Relaxed structures: Pm-3m NiAl(110) on P63/mmc MgMoN2(0001)

5 cells of NiAl(110) on 8 of MgMoN2(0001), with [001] along [11-20]; the film is strained by +1.7% and −0.3% in the plane and −0.6% along its normal. The learned potential PET-MAD placed the film on the substrate, for up to three pairs of terminations. DFT then relaxed up to 6 Å on each side of the interface, with the rest of the substrate held and the rest of the film rigid, and the same atoms of each slab alone.

The interface (30 Al, 40 Mg, 40 Mo, 80 N and 30 Ni atoms), relaxed in r2SCAN+rVV10:
220
Lattice="2.9063 0 0 0 20.1354 0 0 0 51.84" pbc="T T F"
Mg 0.004 0.036 6.728
Mg 0.004 5.069 6.728
Mg 0.004 10.103 6.728
Mg 0.004 15.137 6.728
N 1.456 4.212 7.901
N 1.456 9.246 7.901
N 1.456 14.28 7.901
N 1.456 19.314 7.901
N 0.002 1.663 7.968
N 0.002 6.696 7.968
N 0.002 11.73 7.968
N 0.002 16.764 7.968
Mo 0 3.339 9.142
Mo 0 8.373 9.142
Mo 0 13.406 9.142
Mo 0 18.44 9.142
Mo 1.454 0.851 9.21
Mo 1.454 5.885 9.21
Mo 1.454 10.919 9.21
Mo 1.454 15.953 9.21
N 1.454 4.181 10.448
N 1.454 9.215 10.448
N 1.454 14.249 10.448
N 1.454 19.283 10.448
N 0.001 1.691 10.489
N 0.001 6.725 10.489
N 0.001 11.759 10.489
N 0.001 16.793 10.489
Mg 1.454 2.523 11.787
Mg 0.001 5.031 11.782
Mg 1.454 7.557 11.787
Mg 0.001 10.065 11.782
Mg 1.454 12.591 11.787
Mg 0.001 15.099 11.782
Mg 1.454 17.625 11.787
Mg 0.001 20.133 11.782
N 1.453 0.839 13.127
N 0 3.356 13.127
N 1.453 5.873 13.127
N 0 8.39 13.127
N 1.453 10.907 13.127
N 0 13.424 13.127
N 1.453 15.941 13.127
N 0 18.457 13.127
Mo 0 1.678 14.419
Mo 1.453 4.195 14.419
Mo 0 6.712 14.419
Mo 1.453 9.229 14.419
Mo 0 11.746 14.419
Mo 1.453 14.263 14.419
Mo 0 16.779 14.419
Mo 1.453 19.296 14.419
N 1.453 0.839 15.711
N 0 3.356 15.711
N 1.453 5.873 15.711
N 0 8.39 15.711
N 1.453 10.907 15.711
N 0 13.424 15.711
N 1.453 15.941 15.711
N 0 18.457 15.711
Mg 0 0 17.045
Mg 1.453 2.517 17.045
Mg 0 5.034 17.045
Mg 1.453 7.551 17.045
Mg 0 10.068 17.045
Mg 1.453 12.585 17.045
Mg 0 15.101 17.045
Mg 1.453 17.619 17.045
N 0 1.678 18.379
N 1.453 4.195 18.379
N 0 6.712 18.379
N 1.453 9.229 18.379
N 0 11.746 18.379
N 1.453 14.263 18.379
N 0 16.779 18.379
N 1.453 19.296 18.379
Mo 1.453 0.839 19.671
Mo 0 3.356 19.671
Mo 1.453 5.873 19.671
Mo 0 8.39 19.671
Mo 1.453 10.907 19.671
Mo 0 13.424 19.671
Mo 1.453 15.941 19.671
Mo 0 18.457 19.671
N 0 1.678 20.964
N 1.453 4.195 20.964
N 0 6.712 20.964
N 1.453 9.229 20.964
N 0 11.746 20.964
N 1.453 14.263 20.964
N 0 16.779 20.964
N 1.453 19.296 20.964
Mg 0 0 22.297
Mg 1.453 2.517 22.297
Mg 0 5.034 22.297
Mg 1.453 7.551 22.297
Mg 0 10.068 22.297
Mg 1.453 12.585 22.297
Mg 0 15.101 22.297
Mg 1.453 17.619 22.297
N 1.453 0.839 23.631
N 0 3.356 23.631
N 1.453 5.873 23.631
N 0 8.39 23.631
N 1.453 10.907 23.631
N 0 13.424 23.631
N 1.453 15.941 23.631
N 0 18.457 23.631
Mo 0 1.678 24.924
Mo 1.453 4.195 24.924
Mo 0 6.712 24.924
Mo 1.453 9.229 24.924
Mo 0 11.746 24.924
Mo 1.453 14.263 24.924
Mo 0 16.779 24.924
Mo 1.453 19.296 24.924
N 1.453 0.839 26.216
N 0 3.356 26.216
N 1.453 5.873 26.216
N 0 8.39 26.216
N 1.453 10.907 26.216
N 0 13.424 26.216
N 1.453 15.941 26.216
N 0 18.457 26.216
Mg 0.001 0.006 27.575
Mg 1.454 2.511 27.578
Mg 0 5.039 27.562
Mg 1.453 7.546 27.571
Mg 0 10.073 27.564
Mg 1.454 12.582 27.578
Mg 0.001 15.107 27.579
Mg 1.454 17.613 27.586
N 0.001 1.669 28.915
N 1.454 4.207 28.859
N 0 6.703 28.892
N 1.453 9.236 28.862
N 0.001 11.733 28.896
N 1.454 14.275 28.883
N 0.002 16.766 28.924
N 1.455 19.313 28.876
Mo 0.001 3.38 30.149
Mo 0 8.401 30.148
Mo 1.455 0.833 30.227
Mo 1.454 5.862 30.194
Mo 1.454 10.881 30.196
Mo 0.001 13.43 30.164
Mo 1.455 15.921 30.237
Mo 0.002 18.478 30.162
N 1.454 4.187 31.348
N 0 6.729 31.427
N 1.453 9.19 31.361
N 0.001 11.744 31.421
N 1.454 14.2 31.382
N 1.455 19.273 31.367
N 0.002 1.721 31.459
N 0.003 16.812 31.46
Mg 1.452 7.544 32.644
Mg 1.456 2.612 32.653
Mg 1.455 12.49 32.655
Mg 1.459 17.66 32.664
Al 0.031 5.445 34.969
Al 0.032 9.513 34.979
Al 0.027 1.384 35.06
Ni 1.483 3.41 35.141
Al 0.028 13.55 35.111
Ni 1.48 19.504 35.128
Ni 1.486 7.479 35.162
Ni 1.484 11.542 35.157
Ni 1.481 15.537 35.194
Al 0.026 17.514 35.18
Ni 1.484 5.454 37.039
Ni 1.485 9.485 37.047
Ni 1.482 1.425 37.094
Al 0.03 3.441 37.068
Al 0.032 7.47 37.077
Al 0.031 11.493 37.079
Ni 1.483 13.504 37.13
Al 0.029 15.519 37.107
Al 0.029 19.55 37.071
Ni 1.482 17.539 37.168
Al 0.03 1.437 39.088
Ni 1.484 3.455 39.078
Al 0.031 5.457 39.068
Ni 1.484 7.465 39.081
Al 0.031 9.474 39.072
Ni 1.484 11.479 39.08
Al 0.03 13.497 39.105
Ni 1.483 15.513 39.094
Al 0.03 17.54 39.12
Ni 1.483 19.561 39.078
Ni 1.484 1.426 41.101
Al 0.03 3.44 41.093
Ni 1.484 5.453 41.101
Al 0.03 7.467 41.093
Ni 1.484 9.48 41.101
Al 0.03 11.494 41.093
Ni 1.484 13.507 41.101
Al 0.03 15.521 41.093
Ni 1.484 17.535 41.101
Al 0.03 19.548 41.093
Al 0.03 1.427 43.11
Ni 1.483 3.44 43.055
Al 0.03 5.454 43.11
Ni 1.483 7.467 43.055
Al 0.03 9.481 43.11
Ni 1.483 11.494 43.055
Al 0.03 13.508 43.11
Ni 1.483 15.521 43.055
Al 0.03 17.535 43.11
Ni 1.483 19.548 43.055
Ni 1.484 1.429 45.014
Ni 1.484 5.456 45.014
Ni 1.484 9.483 45.014
Ni 1.484 13.51 45.014
Ni 1.484 17.537 45.014
Al 0.03 3.443 45.153
Al 0.03 7.471 45.153
Al 0.03 11.498 45.153
Al 0.03 15.525 45.153
Al 0.03 19.552 45.153

The strained slab of Pm-3m NiAl(110) alone (30 Al and 30 Ni atoms), relaxed in r2SCAN+rVV10:
60
Lattice="2.9063 0 0 0 20.1354 0 0 0 24" pbc="T T F"
Al 0.035 1.429 6.919
Al 0.035 5.456 6.919
Al 0.035 9.483 6.919
Al 0.035 13.51 6.92
Al 0.035 17.537 6.919
Ni 1.489 3.442 7.096
Ni 1.489 7.47 7.096
Ni 1.489 11.497 7.096
Ni 1.489 15.524 7.096
Ni 1.489 19.551 7.096
Ni 1.489 1.428 9.013
Al 0.036 3.442 8.983
Ni 1.489 5.455 9.014
Al 0.036 7.469 8.983
Ni 1.489 9.482 9.014
Al 0.036 11.496 8.983
Ni 1.489 13.509 9.013
Al 0.036 15.523 8.983
Ni 1.489 17.537 9.014
Al 0.036 19.55 8.983
Al 0.036 1.428 10.994
Ni 1.489 3.442 10.982
Al 0.036 5.455 10.994
Ni 1.489 7.469 10.982
Al 0.036 9.482 10.994
Ni 1.489 11.496 10.982
Al 0.036 13.51 10.994
Ni 1.489 15.523 10.982
Al 0.036 17.537 10.994
Ni 1.489 19.55 10.982
Ni 1.489 1.429 13.004
Al 0.036 3.442 12.996
Ni 1.489 5.456 13.004
Al 0.036 7.47 12.996
Ni 1.489 9.483 13.004
Al 0.036 11.497 12.996
Ni 1.489 13.51 13.004
Al 0.036 15.524 12.996
Ni 1.489 17.537 13.004
Al 0.036 19.551 12.996
Al 0.035 1.429 15.013
Ni 1.488 3.442 14.958
Al 0.035 5.456 15.013
Ni 1.488 7.47 14.958
Al 0.035 9.483 15.013
Ni 1.488 11.497 14.958
Al 0.035 13.511 15.013
Ni 1.488 15.524 14.958
Al 0.035 17.538 15.013
Ni 1.488 19.551 14.958
Ni 1.489 1.431 16.917
Ni 1.489 5.458 16.917
Ni 1.489 9.486 16.917
Ni 1.489 13.513 16.917
Ni 1.489 17.54 16.917
Al 0.036 3.446 17.056
Al 0.036 7.473 17.056
Al 0.036 11.5 17.056
Al 0.036 15.527 17.056
Al 0.036 19.555 17.056
